Relaxed structures from a DFT study of an O vacancy in a stack of amorphous Al2O3 between TaN(001) electrodes with 4.8 more O per nm²

They can include metastable forms and reference structures, such as a clean host or a free molecule. Learned potentials proposed many of the starting structures, and made any amorphous part.

A periodic cell (Al74N65O122Ta65, net moment 1 μB), relaxed in r2SCAN:
326
Lattice="11.2093 0 0 0 11.2093 0 0.498 0.6534 28.3626" pbc="T T T"
N 0.644 0.138 0.075
Ta 2.84 0.545 0.109
N 9.137 1.92 0.104
N 2.309 2.758 0.102
N 6.635 3.644 0.111
N 10.812 4.495 0.079
N 3.89 5.34 0.076
N 5.575 7.929 0.063
Ta 7.788 8.255 0.077
Ta 0.948 9.129 0.118
N 3.107 9.62 0.101
Ta 5.269 10.175 0.117
N 7.417 10.53 0.177
Ta 9.664 10.985 0.198
N 4.548 3.117 2.043
N 5.963 5.814 2.047
Ta 4.885 0.927 2.119
N 0.283 2.336 2.102
N 1.685 5.013 2.092
Ta 8.195 6.282 2.1
Ta 1.277 7.214 2.051
Ta 10.03 8.791 2.126
Ta 0.336 0.231 2.194
N 2.643 0.624 2.231
N 7.053 1.569 2.221
N 3.529 7.428 2.2
Ta 5.798 7.909 2.194
Ta 9.277 1.915 2.304
Ta 2.382 2.896 2.295
Ta 6.56 3.803 2.3
N 8.697 4.082 2.254
Ta 10.856 4.351 2.269
Ta 3.836 5.231 2.266
N 10.383 6.595 2.283
N 7.916 8.482 2.328
Ta 2.932 9.511 2.279
N 5.07 9.925 2.31
Ta 7.208 10.552 2.345
N 0.832 9.36 2.419
N 9.412 10.904 2.386
Ta 2.664 0.75 4.32
Ta 11.183 2.295 4.314
Ta 4.256 3.229 4.254
Ta 1.858 4.859 4.328
Ta 6.169 5.748 4.293
N 1.317 6.965 4.289
N 4.783 1.064 4.45
N 6.438 3.502 4.447
N 10.779 4.496 4.413
N 8.291 6.376 4.396
Ta 3.364 7.617 4.438
N 9.975 8.835 4.428
N 3.18 9.834 4.415
Ta 5.368 10.126 4.446
N 0.622 0.122 4.467
Ta 6.918 1.323 4.46
N 8.971 2.044 4.459
N 3.984 5.457 4.465
N 5.548 7.904 4.469
Ta 7.665 8.412 4.476
N 7.617 10.5 4.468
Ta 9.681 11.111 4.525
N 2.1 2.767 4.582
Ta 8.533 4.224 4.564
Ta 10.433 6.678 4.638
Ta 1.025 9.152 4.607
N 4.47 3.212 6.463
N 7.014 1.501 6.581
Ta 9.268 1.748 6.622
N 11.312 2.478 6.571
Ta 6.624 3.803 6.585
Ta 10.84 4.623 6.6
N 1.744 5.027 6.55
N 5.992 5.871 6.572
Ta 8.151 6.076 6.643
Ta 1.182 7.148 6.583
Ta 10.087 8.737 6.609
Ta 2.97 9.575 6.566
Ta 7.173 10.446 6.572
N 9.374 10.779 6.636
Ta 0.343 0.268 6.694
N 2.589 0.618 6.654
N 8.797 3.913 6.696
Ta 3.886 5.199 6.651
N 3.428 7.427 6.656
N 7.856 8.323 6.719
N 5.01 10.225 6.653
Ta 4.79 1.168 6.81
Ta 2.256 2.849 6.794
Ta 5.615 8.065 6.762
N 0.889 9.361 6.844
N 10.238 6.652 6.877
Ta 6.798 1.465 8.744
N 9.087 1.888 8.748
N 7.337 10.551 8.716
Ta 9.665 11.045 8.743
Ta 4.33 3.172 8.774
N 6.448 3.634 8.813
N 10.792 4.509 8.757
Ta 1.751 4.778 8.78
N 4.028 5.359 8.779
N 1.338 7.029 8.761
N 9.933 8.823 8.806
N 2.986 9.646 8.761
Ta 2.471 0.711 8.945
Ta 11.312 2.387 8.923
Ta 8.569 4.032 8.866
N 8.139 6.215 8.859
Ta 3.568 7.543 8.909
Ta 5.176 9.918 8.871
N 0.488 11.365 8.913
N 4.669 0.926 8.984
N 2.204 2.754 9.037
N 5.678 7.748 9.044
Ta 7.66 8.437 9.018
Ta 10.441 6.729 9.066
Ta 0.881 9.108 9.126
Ta 6.125 5.638 9.4
O 3.376 7.348 10.743
O 6.608 1.329 10.762
O 11.227 2.347 10.822
O 8.728 3.902 10.757
O 7.973 8.766 10.847
O 2.738 0.688 10.901
O 4.218 2.946 10.86
O 1.791 4.868 10.898
O 10.543 6.426 10.924
O 0.856 9.21 10.93
O 4.959 10.261 10.916
O 9.687 11.15 10.869
Al 4.691 1.031 10.974
O 6.147 5.33 11.193
Al 2.887 3.712 11.765
Al 8.893 9.875 11.817
Al 10.645 1.086 11.858
Al 0.655 5.853 11.899
Al 7.715 1.585 12.099
Al 9.608 3.88 12.252
Al 3.284 6.798 12.376
Al 4.263 9.591 12.389
O 9.365 2.128 12.624
O 1.526 7.204 12.717
Al 0.942 9.091 12.714
Al 2.452 0.725 12.75
O 4.413 0.977 12.768
Al 6.715 4.653 12.759
O 10.18 9.2 12.824
O 2.604 9.959 12.819
O 7.918 11.108 12.77
O 2.098 2.628 12.934
O 6.632 2.818 12.875
O 11.183 4.515 12.936
O 3.475 5.072 12.856
O 0.578 0.332 13.002
O 4.529 7.877 12.952
O 8.455 4.865 13.177
O 7.071 7.084 13.228
Al 5.455 1.909 13.857
Al 6.033 8.303 13.902
Al 8.454 6.423 14.006
O 5.184 9.939 13.973
O 5.759 4.894 14.249
Al 0.787 3.55 14.268
Al 3.988 4.558 14.515
O 10.039 7.088 14.478
Al 7.946 10.989 14.544
Al 9.959 8.982 14.59
O 7.924 9.144 14.574
O 0.614 9.269 14.671
O 2.67 0.43 14.786
O 4.279 2.757 14.841
O 6.65 1.008 14.855
Al 0.433 11.472 14.887
O 9.74 11.052 14.979
O 0.781 2.013 15.098
O 2.28 4.13 15.191
Al 3.906 10.392 15.165
Al 2.633 2.166 15.497
O 10.653 4.225 15.567
Al 6.057 6.01 15.59
O 4.017 6.109 15.619
O 7.838 6.227 15.626
Al 10.795 5.979 15.678
O 5.842 7.88 15.674
O 1.273 6.53 15.819
O 3.167 8.872 15.812
Al 1.492 8.327 15.907
Al 7.702 8.801 16.34
O 9.619 9.026 16.511
Al 6.34 0.706 16.589
O 7.671 10.669 16.6
O 4.796 11.031 16.603
Al 2.564 5.336 16.651
Al 4.266 7.745 16.665
O 0.368 11.128 16.703
Al 9.709 11.021 16.916
Al 9.753 3.443 16.951
O 8.141 4.07 17.09
O 9.641 1.695 17.242
O 9.951 6.326 17.194
O 2.555 1.878 17.265
O 6.107 5.49 17.283
O 3.976 4.256 17.374
Al 8.099 5.913 17.475
O 6.286 2.054 17.573
O 0.869 8.383 17.573
O 7.614 7.714 17.704
Al 10.357 7.939 17.743
Al 6.535 3.714 17.823
O 1.55 4.341 17.801
Al 1.555 0.503 17.897
O 3.181 6.844 17.915
O 4.989 8.799 18.011
Al 4.307 10.445 18.266
Al 2.977 3.262 18.446
O 2.609 10.441 18.378
O 10.22 3.855 18.699
Al 4.672 5.379 18.689
O 9.568 10.946 18.817
Al 1.866 7.68 18.91
Al 6.379 8.106 18.893
Al 10.012 1.494 18.982
Al 0.504 4.735 19.098
O 0.563 1.317 19.216
O 8.107 5.506 19.278
O 5.86 4.159 19.402
O 0.618 6.455 19.398
O 9.92 8.246 19.359
O 5.623 6.717 19.582
O 3.339 4.664 19.734
O 7.302 9.376 19.656
O 5.108 11.168 19.665
O 3.09 1.999 19.89
Al 9.067 9.682 20.032
Al 9.026 4.244 20.168
O 9.16 2.283 20.351
O 0.963 3.78 20.545
Al 6.626 5.493 20.511
O 1.591 8.446 20.522
Al 1.443 2.067 20.561
Al 11.057 7.695 20.666
Al 6.433 10.505 20.756
Al 4.366 1.168 20.997
O 10.091 5.268 21.281
O 8.201 10.849 21.341
O 7.623 4.264 21.39
Al 3.697 4.381 21.409
O 10.061 9.086 21.539
Al 8.67 1.316 21.729
O 5.03 5.509 21.736
O 5.938 0.681 21.809
O 7.725 6.854 21.758
O 5.852 9.143 21.805
Al 0.622 4.867 22.015
O 3.538 11.047 21.991
O 1.284 1.287 22.109
O 4.241 2.793 22.078
O 0.578 6.809 22.111
Al 1.815 8.097 22.356
O 10.011 0.593 22.641
O 2.385 4.935 22.551
Al 9.079 6.056 22.565
O 3.584 8.096 22.599
Al 6.933 8.056 22.739
Al 4.454 9.701 22.814
O 7.663 2.09 22.947
Al 9.452 10.073 22.877
O 11.182 3.485 22.982
Al 4.508 6.617 22.985
Al 2.058 11.119 22.974
Al 7.43 3.812 23.055
Al 11.148 1.772 23.323
Al 6.493 0.795 23.504
O 8.793 4.706 23.693
O 8.044 9.066 23.71
Al 4.538 3.022 23.845
O 5.946 7.131 23.837
O 9.757 7.121 23.863
O 5.978 4.118 23.989
O 5.651 10.312 24.048
O 1.556 7.914 24.256
O 3.202 10.268 24.347
O 5.124 1.489 24.408
O 3.933 5.74 24.401
O 10.35 9.757 24.432
O 1.072 0.767 24.507
Al 2.341 4.922 24.517
O 0.508 5.251 24.513
O 2.887 3.175 24.554
Al 10.257 4.06 24.559
O 7.82 11.437 24.637
O 9.976 2.298 24.652
Al 11.34 6.938 24.69
Al 9.294 8.385 25.099
Al 5.536 5.461 25.187
Al 7.001 9.966 25.268
Al 4.499 11.29 25.34
Al 2.49 8.931 25.371
Al 11.288 10.747 25.537
Al 8.867 1.328 25.553
Al 2.066 1.981 25.555
O 9.575 4.538 26.2
O 10.603 7.578 26.184
O 3.282 1.003 26.343
O 4.971 4.131 26.35
O 2.265 5.404 26.302
O 3.782 8.3 26.333
O 8.117 9.007 26.286
O 1.343 9.858 26.348
O 0.85 2.822 26.429
O 6.504 6.321 26.356
O 5.76 10.665 26.441
O 7.7 2.178 26.49
O 10.076 11.594 26.457
Ta 9.318 4.621 27.975
Ta 2.268 5.584 28.098
N 5.37 1.753 28.216
Ta 4.882 3.842 28.156
Ta 6.705 6.496 28.199
N 8.775 6.713 28.222
N 1.74 7.616 28.211
Ta 3.873 8.138 28.236
Ta 7.406 2.104 28.334
Ta 0.539 2.936 28.301
Ta 10.766 7.435 28.319
N 10.418 9.522 28.314

A periodic cell (Al74N65O122Ta65), relaxed in HSE06:
326
Lattice="11.2093 0 0 0 11.2093 0 0.498 0.6534 28.3626" pbc="T T T"
N 0.655 0.161 0.103
Ta 2.835 0.626 0.12
N 9.132 1.966 0.126
N 2.34 2.784 0.14
N 10.797 4.519 0.083
N 3.923 5.344 0.103
N 5.616 7.962 0.116
Ta 7.832 8.277 0.062
N 9.947 8.854 0.071
N 3.13 9.66 0.143
Ta 5.243 10.217 0.112
N 6.585 3.66 0.15
Ta 0.99 9.134 0.168
N 7.404 10.539 0.228
Ta 9.673 11.06 0.233
Ta 8.286 6.293 2.003
Ta 4.86 0.961 2.121
N 0.268 2.36 2.119
N 4.545 3.179 2.145
N 1.666 5.009 2.103
N 6.036 5.873 2.123
Ta 1.247 7.235 2.097
Ta 0.352 0.248 2.21
N 8.686 4.085 2.248
N 3.514 7.428 2.159
Ta 10.119 8.85 2.198
N 2.641 0.636 2.264
N 7.03 1.522 2.251
Ta 9.258 1.903 2.309
Ta 2.4 2.899 2.33
Ta 6.571 3.821 2.333
Ta 10.814 4.364 2.279
Ta 3.841 5.271 2.277
N 10.408 6.651 2.267
Ta 5.777 7.986 2.273
N 7.955 8.435 2.311
Ta 2.98 9.503 2.303
N 5.1 10.012 2.326
N 0.911 9.392 2.441
Ta 7.252 10.495 2.366
N 9.422 10.913 2.405
Ta 11.156 2.307 4.321
Ta 1.936 4.926 4.282
Ta 6.174 5.74 4.325
N 8.297 6.349 4.337
N 1.335 6.995 4.322
Ta 2.705 0.805 4.379
N 4.843 1.041 4.447
Ta 4.238 3.141 4.407
N 6.448 3.503 4.449
N 10.819 4.532 4.43
Ta 3.43 7.61 4.395
Ta 7.675 8.36 4.439
N 10.01 8.865 4.431
N 3.204 9.848 4.436
N 0.626 0.154 4.457
Ta 6.984 1.315 4.468
N 8.98 2.066 4.466
N 2.021 2.824 4.521
N 4.04 5.409 4.489
N 5.572 7.911 4.535
Ta 5.393 10.133 4.485
N 7.627 10.457 4.468
Ta 9.671 11.112 4.523
Ta 8.54 4.24 4.56
Ta 1.066 9.178 4.625
Ta 10.427 6.715 4.652
N 1.821 5.114 6.487
Ta 2.91 9.592 6.55
N 7.07 1.589 6.592
Ta 9.247 1.758 6.619
N 11.319 2.412 6.599
N 4.48 3.102 6.566
Ta 6.627 3.822 6.558
N 6.017 5.869 6.636
Ta 8.185 6.121 6.632
Ta 1.203 7.192 6.573
N 3.456 7.471 6.632
Ta 10.068 8.66 6.6
Ta 7.226 10.549 6.566
N 9.432 10.763 6.627
Ta 0.356 0.257 6.66
N 2.637 0.639 6.653
Ta 2.232 2.941 6.682
N 8.828 3.958 6.677
Ta 11.027 4.509 6.653
Ta 3.903 5.182 6.705
N 7.851 8.37 6.712
N 5.052 10.089 6.681
Ta 4.934 1.019 6.78
Ta 5.643 8.014 6.834
N 10.316 6.523 6.865
N 0.845 9.359 6.856
Ta 6.807 1.451 8.745
Ta 1.765 4.798 8.722
N 1.377 7.026 8.746
N 2.998 9.63 8.736
N 7.354 10.552 8.712
Ta 9.688 11.073 8.725
N 9.102 1.906 8.753
Ta 4.465 3.209 8.777
N 6.554 3.647 8.792
N 10.809 4.456 8.757
N 4.037 5.36 8.828
N 8.146 6.205 8.837
N 9.942 8.809 8.782
Ta 2.476 0.68 8.922
N 4.68 0.932 8.94
N 2.24 2.717 8.854
Ta 8.641 4.058 8.855
Ta 3.609 7.538 8.905
Ta 5.21 9.904 8.892
N 0.499 11.353 8.883
Ta 11.299 2.337 8.953
Ta 10.459 6.709 9.029
Ta 7.686 8.428 8.997
N 5.702 7.763 9.127
Ta 0.875 9.06 9.109
Ta 6.093 5.664 9.378
O 8.798 3.96 10.724
O 3.367 7.365 10.733
O 2.742 0.692 10.848
O 6.602 1.336 10.758
O 11.279 2.293 10.808
O 4.205 2.947 10.797
O 7.993 8.768 10.829
O 9.696 11.148 10.848
Al 4.693 1.017 10.95
O 1.792 4.835 10.867
O 10.567 6.398 10.879
O 0.842 9.196 10.904
O 4.95 10.267 10.911
O 6.153 5.324 11.158
Al 2.887 3.708 11.747
Al 8.898 9.878 11.799
Al 10.628 1.074 11.862
Al 0.666 5.827 11.864
Al 7.688 1.59 12.116
Al 9.588 3.909 12.263
Al 3.271 6.795 12.354
Al 4.247 9.59 12.384
O 9.351 2.148 12.573
Al 2.452 0.733 12.735
O 4.411 0.987 12.733
O 1.516 7.187 12.688
Al 0.931 9.084 12.691
Al 6.689 4.72 12.768
O 3.473 5.069 12.835
O 10.177 9.201 12.81
O 2.586 9.97 12.777
O 7.933 11.114 12.762
O 2.124 2.604 12.896
O 6.617 2.849 12.857
O 11.178 4.503 12.922
O 4.507 7.88 12.936
O 0.569 0.331 12.989
O 8.438 4.878 13.174
O 7.009 7.015 13.232
Al 5.437 1.929 13.834
Al 6.004 8.28 13.898
Al 8.43 6.431 14.016
O 5.162 9.93 13.964
Al 0.746 3.581 14.303
O 5.732 4.879 14.26
Al 3.962 4.559 14.511
O 10.016 7.089 14.466
O 7.899 9.113 14.536
Al 7.924 10.966 14.541
Al 9.957 8.981 14.574
O 0.61 9.257 14.647
O 2.664 0.427 14.76
O 6.626 1.005 14.813
O 4.254 2.755 14.819
Al 0.436 11.472 14.865
O 9.732 11.044 14.961
O 0.772 2.016 15.06
O 2.26 4.134 15.175
Al 3.895 10.39 15.166
Al 2.616 2.166 15.47
O 10.644 4.236 15.568
Al 6.037 5.999 15.596
O 3.998 6.105 15.61
O 7.815 6.223 15.624
Al 10.773 5.994 15.68
O 5.815 7.867 15.663
O 1.251 6.53 15.805
O 3.148 8.87 15.793
Al 1.475 8.323 15.898
Al 7.689 8.79 16.316
O 9.597 9.024 16.48
O 7.643 10.661 16.532
Al 6.321 0.705 16.551
O 4.787 11.024 16.598
Al 2.551 5.345 16.655
Al 4.238 7.74 16.655
O 0.376 11.137 16.672
Al 9.728 11.025 16.89
Al 9.762 3.454 16.98
O 8.149 4.073 17.085
O 2.532 1.881 17.238
O 9.925 6.341 17.18
O 9.66 1.704 17.255
O 6.099 5.461 17.277
O 3.953 4.255 17.355
O 6.297 2.054 17.525
Al 8.087 5.91 17.478
O 0.832 8.392 17.55
O 7.587 7.708 17.677
Al 10.321 7.952 17.736
Al 6.561 3.7 17.825
O 1.535 4.334 17.787
Al 1.549 0.507 17.892
O 3.133 6.853 17.878
O 4.964 8.78 18
O 2.605 10.443 18.348
Al 4.303 10.433 18.268
Al 2.961 3.253 18.426
O 10.215 3.908 18.697
Al 4.68 5.329 18.682
O 9.584 10.905 18.748
Al 1.844 7.691 18.877
Al 6.35 8.07 18.879
Al 10 1.444 18.995
Al 0.508 4.739 19.093
O 0.558 1.3 19.232
O 8.083 5.498 19.28
O 9.873 8.233 19.349
O 5.859 4.124 19.393
O 0.606 6.459 19.366
O 5.598 6.679 19.562
O 3.328 4.634 19.709
O 7.258 9.301 19.675
O 5.094 11.15 19.671
O 3.076 1.988 19.872
Al 9.014 9.698 20.025
Al 9.03 4.25 20.176
O 9.216 2.304 20.36
O 0.957 3.797 20.548
Al 6.606 5.472 20.517
O 1.582 8.447 20.475
Al 1.442 2.082 20.566
Al 11.057 7.681 20.614
Al 6.438 10.496 20.759
Al 4.333 1.127 21.009
O 8.159 10.989 21.058
O 10.08 5.296 21.288
Al 3.66 4.348 21.39
O 7.616 4.253 21.386
O 10.105 9.107 21.474
Al 8.714 1.273 21.717
O 4.975 5.487 21.709
O 7.691 6.842 21.815
O 5.869 0.621 21.86
O 5.871 9.13 21.866
Al 0.616 4.904 22.006
O 3.477 10.994 21.957
O 4.208 2.774 22.074
O 0.582 6.835 22.085
O 1.366 1.396 22.164
Al 1.767 8.169 22.342
O 10.147 0.615 22.548
O 2.375 4.952 22.546
Al 9.072 6.076 22.583
O 3.537 8.118 22.605
Al 10.702 10.115 22.742
Al 6.871 7.995 22.838
Al 4.453 9.72 22.804
O 7.679 2.054 22.922
Al 2.002 11.086 22.944
O 11.176 3.552 23.014
Al 7.429 3.784 23.046
Al 4.377 6.569 22.951
Al 11.187 1.84 23.335
Al 6.482 0.777 23.52
O 8.768 4.719 23.706
Al 4.516 3.028 23.832
O 5.837 6.983 23.83
O 9.782 7.158 23.849
O 5.967 4.106 23.976
O 7.777 8.832 24.062
O 5.582 10.328 24.094
O 1.543 7.905 24.292
O 5.112 1.509 24.423
O 3.872 5.713 24.415
O 3.146 10.301 24.356
O 10.379 9.779 24.472
O 1.038 0.816 24.566
O 9.955 2.302 24.639
O 2.873 3.184 24.577
Al 10.227 4.08 24.572
Al 2.3 4.918 24.565
O 0.489 5.27 24.59
Al 11.318 6.96 24.729
O 7.759 11.442 24.687
Al 5.536 5.537 25.102
Al 9.228 8.437 25.063
Al 6.992 9.937 25.289
Al 4.487 11.298 25.331
Al 2.458 8.962 25.366
Al 8.854 1.307 25.543
Al 2.062 1.986 25.572
Al 11.295 10.779 25.605
O 9.554 4.527 26.235
O 10.56 7.59 26.208
O 3.282 1.023 26.38
O 4.993 4.166 26.359
O 2.27 5.425 26.37
O 6.436 6.351 26.385
O 3.757 8.338 26.353
O 8.209 9.141 26.413
O 1.341 9.868 26.399
O 7.736 2.175 26.539
O 0.868 2.842 26.472
O 5.729 10.661 26.473
O 10.067 11.617 26.505
Ta 9.3 4.659 28
Ta 4.922 3.831 28.122
Ta 2.313 5.657 28.149
N 8.706 6.745 28.113
N 5.373 1.771 28.208
Ta 6.681 6.524 28.211
Ta 3.917 8.165 28.208
Ta 0.533 2.938 28.319
Ta 10.679 7.371 28.295
N 1.759 7.652 28.308
Ta 7.417 2.1 28.357

A periodic cell (Al74N65O122Ta65, net moment 1 μB), relaxed in HSE06:
326
Lattice="11.2093 0 0 0 11.2093 0 0.498 0.6534 28.3626" pbc="T T T"
Ta 6.903 1.427 -0.001
Ta 7.806 8.213 0.038
N 9.926 8.814 0.031
N 0.643 0.126 0.095
Ta 2.814 0.592 0.129
N 9.118 1.919 0.112
N 2.298 2.745 0.148
N 10.793 4.489 0.074
N 3.891 5.305 0.099
N 5.609 7.927 0.102
Ta 0.981 9.094 0.145
N 3.12 9.636 0.131
Ta 5.239 10.182 0.109
N 6.586 3.618 0.152
N 7.389 10.498 0.203
Ta 9.662 11.012 0.224
Ta 8.242 6.255 1.99
Ta 4.861 0.917 2.112
N 0.251 2.321 2.119
N 1.643 4.99 2.078
N 5.99 5.822 2.107
Ta 1.24 7.207 2.07
Ta 0.335 0.211 2.202
N 7.02 1.521 2.239
N 4.542 3.145 2.167
N 8.701 4.051 2.241
N 10.382 6.626 2.233
N 3.509 7.401 2.152
Ta 10.089 8.83 2.175
N 2.631 0.609 2.271
Ta 9.25 1.864 2.3
Ta 2.367 2.881 2.333
Ta 6.594 3.81 2.32
Ta 10.825 4.337 2.276
Ta 3.793 5.235 2.263
Ta 5.774 7.912 2.269
N 7.925 8.426 2.257
Ta 2.966 9.479 2.304
N 5.095 9.945 2.309
N 0.891 9.358 2.421
Ta 7.228 10.504 2.354
N 9.404 10.881 2.404
Ta 11.14 2.282 4.311
Ta 1.904 4.904 4.27
Ta 6.167 5.729 4.31
N 8.287 6.328 4.319
N 1.304 6.974 4.306
N 0.611 0.132 4.446
Ta 2.696 0.782 4.389
N 4.834 1.009 4.435
Ta 4.225 3.112 4.397
N 6.438 3.489 4.438
N 10.806 4.506 4.43
Ta 3.402 7.581 4.375
Ta 7.669 8.343 4.399
N 9.993 8.837 4.409
N 3.187 9.817 4.434
Ta 6.972 1.295 4.453
N 8.972 2.038 4.455
N 2.008 2.801 4.523
N 4.024 5.379 4.471
N 5.55 7.887 4.526
Ta 5.383 10.092 4.476
N 7.61 10.436 4.46
Ta 9.657 11.082 4.53
Ta 8.534 4.215 4.563
Ta 10.402 6.689 4.645
Ta 1.042 9.153 4.612
N 1.811 5.094 6.48
Ta 2.886 9.566 6.542
N 2.619 0.618 6.65
N 7.058 1.565 6.58
Ta 9.241 1.734 6.615
N 11.311 2.39 6.597
N 4.467 3.073 6.555
Ta 6.609 3.795 6.559
N 6.003 5.848 6.615
Ta 8.174 6.098 6.618
Ta 1.194 7.175 6.566
N 3.444 7.45 6.616
Ta 10.05 8.633 6.587
Ta 7.206 10.524 6.557
N 9.41 10.737 6.629
Ta 0.334 0.235 6.651
Ta 2.223 2.923 6.68
N 8.815 3.934 6.676
Ta 11.018 4.484 6.655
Ta 3.894 5.162 6.694
N 7.832 8.348 6.693
N 5.03 10.065 6.674
Ta 4.922 0.985 6.769
Ta 5.626 7.996 6.821
N 0.824 9.339 6.847
N 10.308 6.498 6.854
Ta 6.793 1.425 8.733
N 9.091 1.886 8.746
Ta 1.745 4.783 8.716
N 1.364 7.008 8.74
N 2.98 9.612 8.725
N 7.336 10.535 8.705
Ta 9.671 11.054 8.72
Ta 4.449 3.203 8.762
N 6.534 3.623 8.793
Ta 8.608 4.042 8.845
N 10.788 4.437 8.757
N 4.022 5.348 8.822
N 8.132 6.188 8.827
N 9.924 8.79 8.77
Ta 2.457 0.67 8.912
N 4.665 0.922 8.932
N 2.228 2.707 8.855
Ta 3.599 7.522 8.889
Ta 5.193 9.889 8.885
N 0.481 11.338 8.873
Ta 11.293 2.325 8.95
Ta 10.444 6.692 9.014
Ta 7.671 8.418 8.989
N 5.693 7.743 9.112
Ta 0.855 9.039 9.101
Ta 6.083 5.637 9.378
O 8.76 3.93 10.726
O 3.36 7.371 10.727
O 2.727 0.689 10.849
O 6.587 1.319 10.754
O 11.274 2.287 10.808
O 4.192 2.94 10.797
O 7.996 8.766 10.815
Al 4.675 1.009 10.943
O 1.779 4.835 10.866
O 10.54 6.382 10.871
O 0.824 9.186 10.899
O 4.928 10.257 10.909
O 9.682 11.147 10.852
O 6.142 5.315 11.166
Al 2.875 3.706 11.737
Al 8.894 9.867 11.8
Al 10.618 1.075 11.864
Al 0.643 5.822 11.851
Al 7.692 1.576 12.092
Al 9.569 3.916 12.255
Al 3.242 6.785 12.336
Al 4.216 9.578 12.372
O 9.342 2.152 12.578
Al 2.437 0.735 12.729
O 4.392 0.986 12.735
Al 6.684 4.659 12.746
O 1.491 7.181 12.681
Al 0.917 9.072 12.685
O 3.455 5.066 12.83
O 10.18 9.213 12.823
O 2.563 9.972 12.781
O 7.938 11.112 12.77
O 2.107 2.622 12.908
O 6.615 2.823 12.86
O 11.162 4.505 12.922
O 0.564 0.355 13.002
O 4.457 7.87 12.952
O 8.416 4.905 13.156
O 7.045 7.144 13.232
Al 5.432 1.909 13.835
Al 5.933 8.273 13.913
Al 8.413 6.461 14.012
O 5.142 9.929 13.957
O 5.731 4.918 14.228
Al 0.767 3.576 14.279
Al 3.963 4.571 14.496
O 10.006 7.108 14.488
Al 7.967 11.003 14.547
Al 9.96 8.999 14.591
O 7.983 9.167 14.619
O 0.611 9.263 14.666
O 2.663 0.437 14.776
O 6.634 1.003 14.826
O 4.267 2.768 14.819
Al 0.447 11.492 14.879
O 9.759 11.092 14.988
O 0.784 2.033 15.083
O 2.268 4.138 15.189
Al 3.895 10.401 15.17
Al 2.626 2.182 15.485
O 10.652 4.251 15.575
Al 6.037 6.004 15.6
O 3.99 6.091 15.626
O 7.814 6.191 15.62
Al 10.776 6.008 15.679
O 5.785 7.851 15.659
O 1.256 6.542 15.828
O 3.156 8.885 15.818
Al 1.485 8.334 15.911
Al 7.783 8.887 16.381
O 9.654 9.072 16.548
Al 6.335 0.737 16.567
O 7.689 10.727 16.598
O 4.802 11.045 16.593
Al 2.566 5.343 16.663
Al 4.251 7.753 16.671
O 0.393 11.163 16.698
Al 9.752 11.073 16.919
Al 9.769 3.484 16.979
O 8.154 4.089 17.125
O 9.935 6.36 17.192
O 9.674 1.738 17.257
O 2.556 1.912 17.257
O 6.105 5.494 17.294
O 3.977 4.271 17.4
O 6.286 2.088 17.541
Al 8.088 5.934 17.473
O 0.883 8.398 17.582
O 7.597 7.74 17.675
Al 6.549 3.734 17.845
O 1.556 4.362 17.828
Al 10.379 7.953 17.763
Al 1.567 0.544 17.902
O 3.175 6.859 17.918
O 4.978 8.818 18.011
Al 4.308 10.469 18.259
O 2.616 10.485 18.379
Al 2.977 3.283 18.461
O 10.235 3.891 18.723
Al 4.687 5.386 18.706
O 9.595 10.986 18.809
Al 1.869 7.684 18.915
Al 6.375 8.133 18.883
Al 10.027 1.532 18.995
Al 0.519 4.757 19.133
O 0.576 1.356 19.229
O 8.111 5.535 19.289
O 5.879 4.179 19.424
O 0.606 6.482 19.402
O 9.927 8.279 19.368
O 5.632 6.739 19.583
O 7.312 9.414 19.617
O 5.11 11.213 19.644
O 3.356 4.693 19.762
O 3.09 2.019 19.892
Al 9.076 9.728 20.019
Al 9.033 4.278 20.182
O 9.163 2.321 20.357
Al 6.638 5.534 20.53
O 1.609 8.451 20.526
Al 1.455 2.092 20.583
O 0.982 3.808 20.58
Al 11.069 7.737 20.676
Al 6.446 10.564 20.715
Al 4.366 1.188 20.995
O 10.098 5.276 21.308
O 8.207 10.901 21.283
O 7.636 4.315 21.424
Al 3.708 4.437 21.441
O 10.083 9.139 21.524
Al 8.665 1.346 21.727
O 5.863 9.21 21.743
O 5.947 0.729 21.789
O 5.053 5.546 21.785
O 7.725 6.886 21.752
O 3.553 11.064 22.001
O 1.289 1.295 22.125
O 4.227 2.825 22.076
Al 0.623 4.885 22.058
O 0.58 6.834 22.117
Al 1.843 8.087 22.356
O 10.003 0.618 22.644
O 2.392 4.974 22.59
Al 9.053 6.053 22.568
O 3.599 8.103 22.602
Al 6.957 8.146 22.681
Al 4.481 9.7 22.796
O 7.66 2.111 22.95
Al 9.498 10.098 22.88
O 11.184 3.491 23.01
Al 2.077 11.13 22.985
Al 7.42 3.828 23.082
Al 4.577 6.661 23.06
Al 11.151 1.777 23.343
Al 6.486 0.809 23.497
O 8.786 4.717 23.721
O 8.085 9.13 23.665
Al 4.513 3.014 23.834
O 9.75 7.137 23.842
O 5.944 7.368 23.82
O 5.965 4.095 24.038
O 5.661 10.342 24.025
O 1.571 7.915 24.256
O 5.104 1.49 24.396
O 10.378 9.77 24.437
O 3.207 10.283 24.361
O 1.079 0.777 24.524
Al 2.353 4.948 24.543
O 0.511 5.267 24.518
O 3.981 5.739 24.45
O 2.878 3.19 24.562
Al 10.254 4.063 24.578
O 9.979 2.295 24.672
Al 11.336 6.955 24.66
O 7.8 11.465 24.654
Al 9.297 8.401 25.071
Al 6.995 9.973 25.243
Al 4.494 11.3 25.34
Al 5.462 5.277 25.35
Al 2.486 8.947 25.37
Al 8.868 1.325 25.576
Al 2.071 1.993 25.572
Al 11.3 10.754 25.561
O 9.579 4.505 26.227
O 10.595 7.576 26.162
O 2.277 5.41 26.335
O 8.11 9.003 26.255
O 3.282 1.013 26.365
O 4.915 3.983 26.431
O 6.432 6.257 26.389
O 3.767 8.312 26.352
O 1.342 9.848 26.365
O 5.746 10.646 26.436
O 7.708 2.165 26.53
O 0.859 2.814 26.463
O 10.069 11.574 26.48
Ta 9.306 4.611 27.994
Ta 2.296 5.626 28.129
N 8.718 6.696 28.096
N 5.365 1.694 28.197
Ta 6.685 6.477 28.231
Ta 3.892 8.139 28.22
Ta 0.521 2.909 28.322
Ta 4.894 3.73 28.254
Ta 10.682 7.348 28.286
N 1.741 7.61 28.266
